Relaxed point defects in InAl6Cu7O14 (R-3)

Each is one defect in a periodic cell, named by the atoms that it adds and removes. Nearby atoms may have rearranged, and its site needn't be the most stable one. Unless it was free, the lattice is the bulk crystal's, which may come from another functional.

One interstitial Al atom (Al25Cu28In4O56, charge +3), relaxed in r2SCAN:
113
Lattice="0 8.8992 5.6654 7.707 -4.4496 5.6654 7.707 4.4496 -5.6654" pbc="T T T"
In 7.702 4.458 -5.646
Cu 3.854 2.225 -2.791
Cu 8.789 3.054 -2.813
Cu 5.982 4.118 -2.784
Cu 8.278 6.122 -2.783
O 6.484 1.402 -0.99
O 8.8 3.17 -0.963
O 10.951 4.905 -1.013
O 5.716 7.031 -0.968
O 3.854 2.224 -0.896
O 11.561 2.231 -0.937
O 6.077 4.168 -0.935
O 8.333 6.042 -0.924
O 7.711 8.898 -0.937
In 7.704 -0.008 0.019
Al 4.911 0.944 0.02
Al 2.216 1.95 0.02
Al 9.942 1.941 0.013
Al 7.16 2.909 -0.022
Al 4.434 3.78 0.021
Al 12.114 3.787 0.007
Al 9.357 4.734 -0.005
Al 6.672 5.719 0.03
In 3.863 6.676 0.02
Al 8.782 7.64 0.009
Al 8.27 10.444 0.013
Al 12.614 0.975 0.055
Al 6.098 8.614 0.055
O 5.864 -0.367 1.039
O 13.583 -0.345 1.039
O 3.266 0.609 0.97
O 10.986 0.663 0.985
O 0.604 1.781 1.039
O 8.329 1.775 1.012
O 5.546 2.523 0.969
O 13.197 2.568 0.997
O 2.748 3.541 0.97
O 10.488 3.539 0.965
O 7.754 4.47 0.971
O 5.094 5.261 1.041
O 12.694 5.365 1.025
O 9.859 6.349 1.024
O 7.184 7.312 0.997
O 4.47 8.434 1.039
O 9.38 9.174 0.967
O 6.64 10.18 0.985
O 8.934 11.925 1.012
Al 11.561 6.675 1.282
Cu 3.092 0.115 2.752
Cu 10.988 0.571 2.833
Cu 6.071 2.616 2.751
Cu 10.426 3.556 2.828
Cu 2.4 3.94 2.751
Cu 7.769 4.494 2.85
Cu 15.344 4.482 2.85
Cu 9.423 9.219 2.828
Cu 6.562 10.225 2.832
Cu 11.568 11.052 2.85
Cu 8.856 -1.328 2.88
Cu 5.975 -0.342 2.883
Cu 8.379 1.635 2.853
Cu 13.293 2.555 2.85
Cu 12.765 5.233 2.925
Cu 5.018 5.341 2.884
Cu 2.101 6.437 2.853
Cu 9.71 6.351 2.924
Cu 7.125 7.235 2.85
Cu 4.431 8.334 2.881
Cu 12.207 8.441 2.925
In 3.859 2.228 3.682
O 6.468 -3.015 4.697
O 8.766 -1.271 4.73
O 6.017 -0.254 4.741
O 10.96 0.464 4.676
O 8.271 1.587 4.703
O 5.695 2.581 4.655
O 2.623 3.64 4.655
O 10.34 3.641 4.675
O 7.704 4.447 4.728
O 4.92 5.336 4.742
O 2.198 6.369 4.704
O 9.897 6.38 4.75
O 7.085 7.108 4.697
O 14.799 7.134 4.675
O 4.425 8.226 4.729
O 9.545 9.25 4.674
O 1.826 9.259 4.675
O 12.649 5.381 4.75
O 12.137 8.264 4.751
Al 9.316 0.297 5.644
Al 2.793 7.919 5.643
Al 7.126 -1.531 5.695
Al 6.638 1.287 5.662
Al 8.764 3.19 5.678
Al 6.08 4.148 5.674
Al 3.273 5.105 5.662
Al 10.992 5.128 5.704
Al 8.265 5.987 5.72
Al 5.471 6.937 5.695
Al 13.186 6.956 5.704
Al 10.505 7.942 5.704
O 7.667 0.031 6.636
O 7.109 2.865 6.632
O 3.848 6.625 6.636
O 11.561 6.675 6.65
O 9.713 1.876 6.678
O 4.422 3.862 6.69
O 9.349 4.734 6.65
O 6.593 5.696 6.662
O 8.922 7.487 6.704
Cu 7.126 2.805 8.494
Cu 9.427 4.782 8.497
Cu 6.558 5.785 8.515

One interstitial Al atom (Al25Cu28In4O56, charge +1), loosely relaxed in r2SCAN:
113
Lattice="0 8.8992 5.6654 7.707 -4.4496 5.6654 7.707 4.4496 -5.6654" pbc="T T T"
In 7.695 4.454 -5.62
Cu 11.551 2.235 -2.795
Cu 8.829 3.131 -2.783
Cu 5.913 4.161 -2.766
Cu 8.389 6.088 -2.788
O 10.944 4.937 -0.985
O 6.457 1.44 -0.948
O 11.55 2.237 -0.907
O 3.843 2.266 -0.916
O 8.745 3.191 -0.934
O 6.013 4.197 -0.902
O 8.234 6.052 -0.937
O 5.523 7.019 -0.86
O 7.672 8.897 -0.917
In 7.693 0.017 0.044
Al 12.611 0.949 0.004
Al 4.892 0.992 0.049
Al 2.231 1.964 0.034
Al 9.905 1.959 0.01
Al 7.103 2.939 0.039
Al 12.134 3.798 0.013
Al 9.291 4.758 0.007
In 11.558 6.687 0.043
Al 8.74 7.65 0.033
Al 8.252 10.443 0.048
Al 4.397 3.848 0.07
Al 6.576 5.757 0.054
Al 6.028 8.587 0.071
Al 3.845 6.689 0.152
O 13.556 -0.355 1.04
O 5.858 -0.336 1.041
O 10.959 0.602 0.953
O 3.274 0.665 0.989
O 0.616 1.782 1.028
O 8.3 1.794 1.042
O 13.26 2.548 0.959
O 5.476 2.577 1.014
O 2.763 3.513 1.002
O 10.43 3.564 0.964
O 7.647 4.493 0.991
O 12.793 5.272 1.044
O 4.944 5.427 1.038
O 9.704 6.343 1.028
O 7.132 7.338 1.002
O 4.386 8.271 1.038
O 9.343 9.205 0.987
O 6.588 10.159 1.015
O 8.918 11.942 1.04
Cu 3.277 0.591 2.837
Cu 9.402 9.238 2.835
Cu 8.736 -1.419 2.88
Cu 5.984 -0.303 2.884
Cu 10.741 -0.105 2.887
Cu 8.311 1.702 2.901
In 11.579 2.164 2.851
Cu 5.564 2.591 2.865
Cu 13.939 2.756 2.886
Cu 2.715 3.57 2.855
Cu 9.996 4.023 2.888
Cu 7.584 4.491 2.872
Cu 0.102 4.572 2.872
Cu 12.707 5.308 2.903
Cu 4.941 5.419 2.893
Cu 2.197 6.379 2.894
Cu 9.797 6.458 2.877
Cu 7.111 7.264 2.855
Cu 4.394 8.27 2.894
Cu 12.133 8.332 2.88
Cu 6.536 10.233 2.868
Cu 3.888 10.987 2.872
O 6.487 -3.04 4.678
O 8.805 -1.25 4.729
O 6.076 -0.259 4.733
O 5.7 2.597 4.714
O 2.617 3.647 4.7
O 7.725 4.446 4.75
O 4.93 5.401 4.746
O 2.186 6.39 4.746
O 9.906 6.354 4.729
O 7.09 7.142 4.701
O 14.788 7.124 4.714
O 12.126 8.225 4.729
O 4.415 8.271 4.747
O 1.824 9.27 4.7
O 9.512 9.256 4.677
O 10.996 0.62 4.81
O 8.31 1.604 4.765
O 10.428 3.524 4.801
O 12.624 5.36 4.765
Al 7.157 -1.517 5.671
Al 9.38 0.338 5.721
Al 6.675 1.289 5.703
Al 8.815 3.179 5.735
Al 6.094 4.176 5.711
Al 3.276 5.142 5.7
Al 10.99 5.067 5.72
Al 8.268 5.993 5.698
Al 13.168 6.933 5.703
Al 5.465 6.966 5.701
Al 10.495 7.917 5.668
Al 2.79 7.951 5.701
O 7.752 0.044 6.656
O 9.909 1.921 6.704
O 7.173 2.879 6.677
O 4.462 4.003 6.704
O 9.344 4.759 6.668
O 6.622 5.738 6.653
O 11.55 6.625 6.656
O 3.844 6.687 6.653
O 8.916 7.48 6.695
Cu 7.138 2.795 8.53
Cu 9.413 4.775 8.519
Cu 6.559 5.772 8.501

One interstitial Al atom (Al25Cu28In4O56, charge +2, atomic moments summing to 0.9 μB), loosely relaxed in r2SCAN:
113
Lattice="0 8.8992 5.6654 7.707 -4.4496 5.6654 7.707 4.4496 -5.6654" pbc="T T T"
In 7.7 4.456 -5.622
Cu 11.552 2.233 -2.787
Cu 8.844 3.129 -2.777
Cu 5.939 4.138 -2.764
Cu 8.389 6.096 -2.789
O 10.935 4.925 -0.971
O 6.463 1.439 -0.949
O 11.551 2.236 -0.886
O 3.847 2.272 -0.922
O 8.757 3.192 -0.922
O 6.017 4.196 -0.906
O 8.228 6.051 -0.941
O 5.504 7.014 -0.903
O 7.666 8.897 -0.922
In 7.693 0.011 0.04
Al 12.617 0.946 0.005
Al 2.236 1.968 0.032
Al 9.9 1.957 0.01
Al 7.106 2.933 0.042
Al 12.133 3.805 0.014
Al 9.287 4.761 0.012
Al 6.579 5.752 0.048
In 11.555 6.69 0.041
Al 8.735 7.652 0.032
Al 8.253 10.446 0.049
Al 4.894 0.989 0.051
Al 4.404 3.843 0.064
Al 6.029 8.595 0.065
Al 3.844 6.689 0.155
O 5.861 -0.338 1.045
O 13.558 -0.349 1.049
O 10.97 0.624 1.006
O 3.273 0.671 0.992
O 0.615 1.791 1.029
O 8.305 1.789 1.048
O 13.237 2.544 1.007
O 5.479 2.578 1.012
O 2.769 3.535 0.988
O 10.443 3.546 1.006
O 7.648 4.489 0.992
O 12.788 5.272 1.05
O 4.94 5.43 1.02
O 9.698 6.338 1.03
O 7.112 7.332 0.989
O 4.386 8.267 1.021
O 9.337 9.201 0.992
O 6.586 10.159 1.015
O 8.919 11.945 1.044
Cu 3.269 0.581 2.844
In 11.577 2.177 2.845
Cu 2.719 3.584 2.848
Cu 7.098 7.256 2.848
Cu 9.411 9.241 2.843
Cu 8.739 -1.422 2.879
Cu 5.972 -0.316 2.891
Cu 10.747 -0.094 2.89
Cu 8.286 1.691 2.899
Cu 5.558 2.591 2.864
Cu 13.92 2.751 2.89
Cu 10.004 4.013 2.889
Cu 7.58 4.493 2.871
Cu 0.102 4.571 2.871
Cu 12.718 5.332 2.902
Cu 4.936 5.42 2.885
Cu 2.197 6.379 2.886
Cu 9.792 6.458 2.877
Cu 4.396 8.268 2.886
Cu 12.131 8.347 2.888
Cu 6.539 10.224 2.868
Cu 3.888 10.986 2.871
O 6.481 -3.025 4.696
O 8.806 -1.244 4.726
O 6.069 -0.27 4.745
O 5.697 2.593 4.713
O 2.611 3.646 4.697
O 7.729 4.44 4.744
O 4.931 5.397 4.741
O 9.909 6.349 4.726
O 2.183 6.39 4.742
O 7.094 7.137 4.697
O 14.785 7.13 4.714
O 12.119 8.236 4.743
O 4.418 8.273 4.742
O 1.827 9.275 4.696
O 9.529 9.256 4.694
O 11.003 0.637 4.761
O 8.308 1.6 4.758
O 10.439 3.51 4.761
O 12.623 5.364 4.759
Al 7.161 -1.514 5.679
Al 9.375 0.338 5.713
Al 6.668 1.291 5.706
Al 8.808 3.175 5.728
Al 6.092 4.176 5.713
Al 3.274 5.145 5.7
Al 10.993 5.071 5.713
Al 8.269 5.988 5.697
Al 13.172 6.938 5.707
Al 5.464 6.963 5.701
Al 10.495 7.912 5.676
Al 2.793 7.951 5.7
O 7.748 0.045 6.657
O 9.913 1.919 6.686
O 7.174 2.876 6.677
O 4.46 4.003 6.709
O 9.359 4.743 6.654
O 6.627 5.737 6.659
O 11.552 6.628 6.657
O 3.843 6.686 6.657
O 8.922 7.477 6.697
Cu 7.141 2.803 8.53
Cu 9.425 4.763 8.513
Cu 6.553 5.784 8.511

One interstitial In atom (Al24Cu28In5O56, charge +3), loosely relaxed in r2SCAN:
113
Lattice="0 8.8992 5.6654 7.707 -4.4496 5.6654 7.707 4.4496 -5.6654" pbc="T T T"
Cu 8.839 3.13 -2.812
Cu 5.982 4.115 -2.808
Cu 8.3 6.091 -2.801
O 6.479 1.403 -1.005
O 3.853 2.227 -0.956
O 8.787 3.156 -0.958
O 6.064 4.156 -0.959
O 10.94 4.867 -1.022
O 5.701 7.028 -0.992
O 11.563 2.225 -0.943
O 8.289 6.025 -0.941
O 7.707 8.898 -0.943
In 0.008 0.009 0.01
In 7.696 0.002 0.009
Al 4.899 0.96 0.001
Al 12.622 0.985 0.036
Al 9.932 1.947 0.008
Al 2.234 1.952 0
Al 7.135 2.895 -0.009
Al 4.428 3.766 0
Al 12.13 3.765 0.009
Al 9.324 4.708 -0.005
Al 6.655 5.699 0.01
In 3.859 6.663 0.009
Al 8.757 7.638 0.008
Al 6.102 8.601 0.035
Al 8.28 10.45 0.008
O 5.866 -0.359 1.017
O 13.568 -0.35 1.003
O 3.276 0.648 0.955
O 11 0.651 0.964
O 0.609 1.776 1.017
O 8.322 1.762 1.009
O 5.508 2.516 0.954
O 13.219 2.528 0.984
O 2.776 3.515 0.955
O 10.487 3.515 0.974
O 7.712 4.442 0.967
O 5.086 5.262 1.017
O 12.768 5.297 0.998
O 9.763 6.322 1
O 7.141 7.314 0.985
O 4.471 8.45 1.003
O 9.361 9.187 0.973
O 6.624 10.174 0.965
O 8.925 11.937 1.009
Cu 11.56 -2.222 2.828
Cu 3.822 -2.096 2.842
Cu 3.254 0.54 2.794
Cu 10.993 0.562 2.819
Cu 13.336 2.427 2.833
Cu 5.608 2.556 2.794
Cu 2.693 3.584 2.793
Cu 10.405 3.551 2.821
Cu 0.128 4.412 2.842
Cu 7.61 4.36 2.843
Cu 13.137 4.869 2.837
Cu 9.2 6.223 2.837
Cu 6.991 7.266 2.833
Cu 12.339 8.938 2.836
Cu 9.431 9.241 2.82
Cu 6.553 10.223 2.82
Cu 8.859 -1.327 2.858
Cu 5.991 -0.309 2.864
Cu 8.285 1.643 2.853
Cu 4.981 5.341 2.864
Cu 2.143 6.354 2.853
In 11.555 6.671 2.943
Cu 4.425 8.338 2.859
O 5.729 2.593 4.642
O 2.6 3.666 4.641
O 6.479 -3.026 4.674
O 8.784 -1.275 4.707
O 6.053 -0.283 4.723
O 10.96 0.462 4.659
O 8.288 1.583 4.707
O 10.343 3.65 4.664
O 7.707 4.453 4.723
O 4.927 5.385 4.724
O 12.641 5.393 4.669
O 2.193 6.387 4.706
O 9.911 6.384 4.669
O 7.088 7.125 4.674
O 14.791 7.133 4.664
O 4.42 8.246 4.709
O 12.131 8.25 4.668
O 9.549 9.244 4.663
O 1.828 9.262 4.66
In 3.852 2.227 5.434
Al 7.152 -1.533 5.676
Al 9.341 0.284 5.656
Al 6.676 1.273 5.659
Al 8.762 3.18 5.674
Al 6.089 4.174 5.674
Al 3.267 5.146 5.659
Al 10.978 5.103 5.716
Al 8.251 5.991 5.701
Al 5.46 6.962 5.676
Al 13.216 6.956 5.715
Al 2.792 7.949 5.656
Al 10.489 7.968 5.714
O 7.714 0.011 6.632
O 7.127 2.876 6.639
O 9.352 4.754 6.629
O 3.842 6.675 6.633
O 11.561 6.677 6.588
O 9.728 1.879 6.673
O 4.445 3.962 6.666
O 6.616 5.735 6.651
O 8.934 7.478 6.67
Cu 7.138 2.789 8.486
Cu 9.429 4.792 8.484
Cu 6.647 5.882 8.499

One interstitial In atom (Al24Cu28In5O56, charge +1), loosely relaxed in r2SCAN:
113
Lattice="0 8.8992 5.6654 7.707 -4.4496 5.6654 7.707 4.4496 -5.6654" pbc="T T T"
Cu 3.853 2.225 -2.817
Cu 8.846 3.127 -2.818
Cu 5.996 4.115 -2.8
Cu 8.273 6.086 -2.825
O 6.476 1.414 -1
O 11.563 2.233 -0.95
O 8.785 3.162 -0.965
O 6.046 4.146 -0.954
O 10.955 4.916 -1.006
O 8.241 6.013 -0.984
O 5.68 7.022 -1.009
O 7.711 8.894 -0.951
O 3.854 2.226 -0.942
In 7.708 0.009 -0.011
Al 4.904 0.964 0.01
Al 12.623 0.969 0.031
Al 2.236 1.949 0.01
Al 9.938 1.959 0.01
Al 7.131 2.899 -0.003
Al 4.422 3.766 0.01
Al 12.14 3.769 -0.015
Al 9.317 4.725 -0.025
Al 6.642 5.703 -0.005
In 11.561 6.674 0.024
Al 8.752 7.627 -0.015
Al 6.088 8.608 0.029
Al 8.287 10.438 0.009
O 7.686 4.433 0.947
O 13.595 -0.356 1.024
O 5.876 -0.349 0.999
O 3.28 0.654 0.965
O 10.993 0.667 0.979
O 0.613 1.762 0.998
O 8.317 1.769 1.002
O 5.502 2.516 0.966
O 13.227 2.5 0.959
O 2.778 3.508 0.967
O 10.482 3.519 0.96
O 12.84 5.205 0.96
O 5.073 5.263 1
O 9.647 6.3 0.959
O 7.111 7.319 0.96
O 4.453 8.431 1.021
O 9.366 9.188 0.959
O 6.64 10.171 0.978
O 8.933 11.937 1
Cu 3.806 -2.074 2.83
Cu 6.006 -0.326 2.84
Cu 3.278 0.592 2.816
Cu 10.986 0.579 2.828
Cu 8.283 1.649 2.849
Cu 13.313 2.407 2.811
Cu 5.557 2.545 2.816
Cu 2.725 3.541 2.817
Cu 10.4 3.577 2.815
Cu 7.606 4.343 2.828
Cu 0.138 4.417 2.829
Cu 13.144 4.828 2.849
Cu 4.988 5.368 2.84
Cu 9.172 6.208 2.849
Cu 2.137 6.349 2.847
Cu 6.992 7.288 2.811
Cu 12.363 9.005 2.849
Cu 9.461 9.231 2.814
Cu 6.569 10.221 2.826
Cu 8.857 -1.317 2.864
Cu 4.421 8.327 2.864
In 11.569 6.698 3.012
O 6.494 -3.04 4.657
O 8.801 -1.286 4.709
O 6.086 -0.321 4.682
O 10.952 0.454 4.667
O 8.282 1.578 4.702
O 5.68 2.581 4.659
O 2.632 3.629 4.661
O 10.328 3.649 4.671
O 7.699 4.449 4.713
O 4.942 5.433 4.682
O 12.657 5.367 4.738
O 2.199 6.385 4.7
O 9.879 6.377 4.737
O 7.095 7.144 4.657
O 14.796 7.12 4.671
O 4.422 8.267 4.709
O 12.144 8.278 4.741
O 1.84 9.26 4.667
O 9.558 9.255 4.671
Al 6.662 1.257 5.641
Al 3.287 5.144 5.64
Al 7.154 -1.548 5.661
Al 9.338 0.276 5.662
In 11.555 2.223 5.657
Al 8.747 3.18 5.675
Al 6.081 4.181 5.65
Al 10.973 5.109 5.72
Al 8.264 5.997 5.695
Al 5.47 6.972 5.661
Al 13.21 6.951 5.724
Al 2.8 7.95 5.661
Al 10.498 7.966 5.724
O 7.731 -0.008 6.613
O 7.125 2.87 6.625
O 4.485 4.071 6.623
O 9.341 4.738 6.645
O 6.637 5.758 6.625
O 3.849 6.702 6.614
O 11.56 6.675 6.626
O 9.723 1.871 6.666
O 8.927 7.504 6.686
Cu 7.113 2.768 8.481
Cu 9.42 4.777 8.493
Cu 6.682 5.881 8.477
In 7.711 4.446 11.321

One interstitial In atom (Al24Cu28In5O56, charge +2, atomic moments summing to 0.9 μB), loosely relaxed in r2SCAN:
113
Lattice="0 8.8992 5.6654 7.707 -4.4496 5.6654 7.707 4.4496 -5.6654" pbc="T T T"
Cu 3.853 2.227 -2.827
Cu 8.842 3.129 -2.815
Cu 5.989 4.114 -2.803
Cu 8.283 6.088 -2.816
O 6.479 1.408 -1.002
O 8.786 3.16 -0.961
O 6.055 4.152 -0.956
O 10.948 4.888 -1.019
O 8.263 6.019 -0.965
O 5.689 7.026 -0.999
O 3.854 2.226 -0.95
O 11.564 2.228 -0.948
O 7.707 8.896 -0.947
In 0.006 0.003 0.001
In 7.701 0.007 0
Al 4.903 0.962 0.004
Al 12.623 0.977 0.034
Al 2.234 1.951 0.004
Al 9.936 1.954 0.009
Al 7.133 2.897 -0.005
Al 4.424 3.767 0.004
Al 12.136 3.766 -0.003
Al 9.321 4.717 -0.015
Al 6.649 5.701 0.002
In 3.852 6.668 0.001
Al 8.752 7.631 -0.003
Al 6.095 8.604 0.034
Al 8.284 10.443 0.009
O 5.871 -0.355 1.007
O 13.582 -0.353 1.015
O 3.279 0.651 0.959
O 10.996 0.66 0.973
O 0.61 1.769 1.007
O 8.32 1.766 1.006
O 5.504 2.517 0.959
O 13.223 2.515 0.973
O 2.776 3.511 0.96
O 10.485 3.517 0.967
O 7.7 4.438 0.957
O 5.079 5.263 1.007
O 12.803 5.252 0.975
O 9.706 6.311 0.975
O 7.126 7.315 0.974
O 4.463 8.44 1.014
O 9.363 9.186 0.966
O 6.632 10.173 0.973
O 8.929 11.937 1.005
Cu 3.815 -2.088 2.835
Cu 3.269 0.571 2.803
Cu 10.988 0.574 2.824
Cu 13.323 2.42 2.824
Cu 5.577 2.55 2.803
Cu 2.711 3.558 2.803
Cu 10.403 3.557 2.819
Cu 0.128 4.414 2.836
Cu 7.609 4.355 2.836
Cu 13.13 4.852 2.838
Cu 9.199 6.216 2.838
Cu 6.998 7.274 2.824
Cu 12.353 8.965 2.834
Cu 9.441 9.236 2.818
Cu 6.563 10.222 2.824
Cu 8.859 -1.321 2.862
Cu 6 -0.32 2.85
Cu 8.283 1.646 2.851
Cu 4.985 5.358 2.85
Cu 2.14 6.352 2.85
Cu 4.422 8.333 2.862
In 11.568 6.688 3.002
O 5.707 2.588 4.647
O 2.613 3.649 4.647
O 6.486 -3.035 4.665
O 8.791 -1.28 4.708
O 6.07 -0.303 4.701
O 10.956 0.459 4.663
O 8.284 1.58 4.704
O 10.335 3.649 4.668
O 7.703 4.452 4.718
O 4.935 5.41 4.701
O 12.652 5.377 4.706
O 2.196 6.386 4.704
O 9.892 6.378 4.706
O 7.094 7.135 4.667
O 14.793 7.126 4.668
O 4.421 8.256 4.708
O 12.139 8.269 4.706
O 9.554 9.249 4.668
O 1.833 9.26 4.663
In 3.854 2.225 5.554
Al 3.277 5.145 5.649
Al 7.153 -1.541 5.667
Al 9.339 0.28 5.66
Al 6.668 1.265 5.65
Al 8.754 3.18 5.675
Al 6.085 4.179 5.662
Al 10.975 5.105 5.721
Al 8.258 5.994 5.699
Al 5.466 6.967 5.667
Al 13.213 6.954 5.723
Al 2.796 7.949 5.659
Al 10.494 7.967 5.723
O 7.72 0.002 6.623
O 7.126 2.874 6.632
O 4.464 4.013 6.639
O 9.347 4.746 6.638
O 6.626 5.746 6.639
O 3.846 6.688 6.622
O 11.561 6.676 6.608
O 9.725 1.874 6.671
O 8.93 7.492 6.679
Cu 7.131 2.783 8.484
Cu 9.423 4.782 8.489
Cu 6.664 5.881 8.488

O in place of one Cu atom (Al24Cu27In4O57, charge -1), loosely relaxed in r2SCAN:
112
Lattice="0 8.8992 5.6654 7.707 -4.4496 5.6654 7.707 4.4496 -5.6654" pbc="T T T"
Cu 8.855 3.121 -2.823
Cu 5.978 4.12 -2.824
Cu 8.283 6.104 -2.821
O 6.475 1.396 -1.011
O 11.555 2.221 -0.95
O 8.782 3.173 -0.973
O 6.061 4.154 -0.975
O 10.962 4.906 -1.01
O 8.272 6.016 -0.969
O 5.679 7.039 -1.01
O 3.852 2.227 -0.95
O 7.709 8.894 -0.95
Al 4.903 0.961 0.006
Al 12.604 0.955 0.003
Al 9.93 1.943 0.004
Al 2.231 1.952 0.004
Al 7.124 2.875 -0.031
Al 4.424 3.773 0.004
Al 12.128 3.764 0.005
Al 9.357 4.731 -0.024
Al 6.632 5.736 -0.027
Al 8.762 7.626 0.006
Al 6.087 8.619 0.004
Al 8.281 10.436 0.004
O 5.51 2.526 0.947
O 10.47 3.507 0.948
O 7.702 4.444 0.881
O 7.138 7.312 0.949
O 13.577 -0.36 0.995
O 5.861 -0.347 1.002
O 10.984 0.644 0.957
O 3.279 0.652 0.958
O 0.605 1.766 0.998
O 8.305 1.773 0.981
O 13.205 2.513 0.959
O 2.771 3.511 0.957
O 12.779 5.25 0.999
O 5.088 5.267 0.983
O 9.724 6.305 0.987
O 4.475 8.442 1.001
O 9.36 9.189 0.958
O 6.631 10.177 0.958
O 8.933 11.937 0.996
O 7.682 4.422 2.404
Cu 11.559 -2.223 2.83
Cu 8.854 -1.328 2.847
Cu 3.289 0.575 2.81
Cu 10.97 0.576 2.814
Cu 8.26 1.73 2.845
Cu 5.642 2.608 2.811
Cu 13.264 2.56 2.81
Cu 2.718 3.557 2.813
Cu 10.363 3.57 2.811
Cu 0.002 4.443 2.83
Cu 5.069 5.33 2.846
Cu 12.688 5.338 2.849
Cu 2.13 6.339 2.847
Cu 9.806 6.306 2.848
Cu 7.135 7.19 2.811
Cu 12.129 8.326 2.847
Cu 9.425 9.212 2.814
Cu 6.563 10.205 2.809
Cu 11.555 11.121 2.83
Cu 5.982 -0.313 2.85
Cu 4.445 8.322 2.85
O 6.474 -3.04 4.673
O 8.786 -1.287 4.703
O 6.053 -0.301 4.706
O 10.952 0.457 4.664
O 8.273 1.575 4.704
O 5.691 2.58 4.669
O 2.624 3.632 4.663
O 10.335 3.637 4.667
O 4.933 5.394 4.704
O 12.645 5.391 4.706
O 2.199 6.378 4.703
O 9.913 6.377 4.705
O 7.094 7.131 4.667
O 14.806 7.125 4.673
O 4.419 8.254 4.707
O 12.131 8.25 4.703
O 1.836 9.258 4.673
O 9.538 9.254 4.664
O 7.704 4.448 4.835
Al 7.133 -1.544 5.661
Al 9.32 0.285 5.652
Al 6.654 1.267 5.66
In 3.866 2.232 5.666
In 11.546 2.231 5.673
Al 8.735 3.206 5.66
Al 6.115 4.177 5.663
Al 3.293 5.13 5.653
Al 10.988 5.127 5.661
Al 8.266 5.961 5.659
Al 13.181 6.948 5.661
Al 5.476 6.95 5.66
Al 2.802 7.939 5.66
Al 10.503 7.928 5.654
In 7.705 8.882 5.677
O 7.703 -0.01 6.611
O 3.844 6.679 6.611
O 11.568 6.676 6.612
O 9.713 1.866 6.664
O 7.116 2.827 6.659
O 4.464 3.999 6.664
O 9.404 4.748 6.657
O 6.596 5.77 6.658
O 8.937 7.477 6.664
Cu 7.108 2.746 8.493
Cu 9.476 4.782 8.492
Cu 6.532 5.818 8.493
In 7.706 4.448 11.326

O in place of one Cu atom (Al24Cu27In4O57, charge -3), loosely relaxed in r2SCAN:
112
Lattice="0 8.8992 5.6654 7.707 -4.4496 5.6654 7.707 4.4496 -5.6654" pbc="T T T"
Cu 8.336 6.144 -2.851
Cu 8.863 3.101 -2.848
Cu 5.952 4.116 -2.836
O 5.593 7.294 -1.164
O 8.506 6.081 -1.066
O 6.476 1.383 -1.018
O 3.832 2.2 -0.957
O 11.568 2.233 -0.968
O 8.807 3.151 -1.013
O 5.966 4 -1.038
O 10.999 4.898 -1.019
O 7.747 8.995 -1.012
Al 7.113 2.938 -0.088
Al 4.437 3.769 -0.056
Al 9.305 4.757 -0.09
Al 8.727 7.628 -0.079
Al 6.103 8.651 -0.06
In 0.006 0.019 0.007
Al 4.912 0.964 -0.001
Al 12.613 0.978 -0.017
Al 2.235 1.957 -0.002
Al 9.932 1.958 -0.022
Al 12.13 3.78 -0.01
In 11.532 6.679 -0.002
Al 8.292 10.465 -0.015
O 7.164 7.466 0.839
O 10.999 0.672 0.936
O 13.22 2.532 0.908
O 2.765 3.506 0.93
O 10.486 3.513 0.922
O 7.767 4.385 0.89
O 9.365 9.227 0.949
O 6.633 10.229 0.937
O 5.832 -0.322 1.026
O 13.579 -0.319 0.983
O 3.269 0.658 0.952
O 0.601 1.789 0.972
O 8.318 1.763 0.962
O 5.499 2.516 0.954
O 4.959 5.244 0.97
O 12.789 5.263 0.989
O 9.71 6.315 1.01
O 4.47 8.453 0.981
O 8.941 11.958 0.98
Al 6.695 5.816 1.164
Cu 13.276 2.647 2.736
Cu 3.85 -2.193 2.826
Cu 5.957 -0.287 2.849
Cu 3.289 0.581 2.803
Cu 10.966 0.56 2.777
Cu 8.311 1.716 2.835
Cu 5.584 2.576 2.81
Cu 2.762 3.626 2.805
Cu 10.364 3.589 2.789
Cu 12.685 5.376 2.843
O 6.664 5.755 2.84
Cu 2.257 6.319 2.828
Cu 4.412 8.323 2.831
Cu 9.463 9.255 2.797
Cu 6.537 10.269 2.794
Cu 3.875 11.107 2.828
Cu 8.897 -1.314 2.854
Cu 7.868 4.224 2.909
Cu 4.745 5.312 2.909
Cu 9.844 6.331 2.855
Cu 12.123 8.306 2.862
O 10.924 0.44 4.612
O 9.562 9.262 4.646
O 6.487 -3.028 4.655
O 8.784 -1.277 4.693
O 6.068 -0.281 4.694
O 8.285 1.574 4.705
O 5.685 2.585 4.674
O 2.647 3.673 4.674
O 10.334 3.663 4.659
O 12.634 5.48 4.699
O 2.214 6.414 4.702
O 9.922 6.389 4.712
O 14.812 7.177 4.664
O 4.424 8.259 4.696
O 12.135 8.277 4.709
O 1.833 9.268 4.666
O 7.747 4.393 4.828
O 4.883 5.377 4.795
O 7.124 7.168 4.832
In 11.639 2.231 5.51
Al 7.145 -1.527 5.634
Al 9.348 0.294 5.649
Al 5.513 6.952 5.639
Al 2.819 7.95 5.649
Al 6.66 1.277 5.654
Al 8.794 3.184 5.709
Al 6.092 4.168 5.679
Al 3.282 5.145 5.693
Al 11.006 5.141 5.666
Al 8.259 6.008 5.658
Al 13.189 6.982 5.661
Al 10.51 7.945 5.654
In 7.71 8.894 5.669
O 7.718 0.006 6.591
O 9.785 1.875 6.63
O 3.853 6.706 6.628
O 11.581 6.7 6.617
O 7.142 2.824 6.652
O 4.455 3.961 6.698
O 9.396 4.766 6.651
O 6.614 5.678 6.675
O 8.998 7.503 6.696
Cu 7.736 0.051 8.462
Cu 7.127 2.782 8.489
Cu 9.479 4.79 8.487
Cu 6.556 5.752 8.492
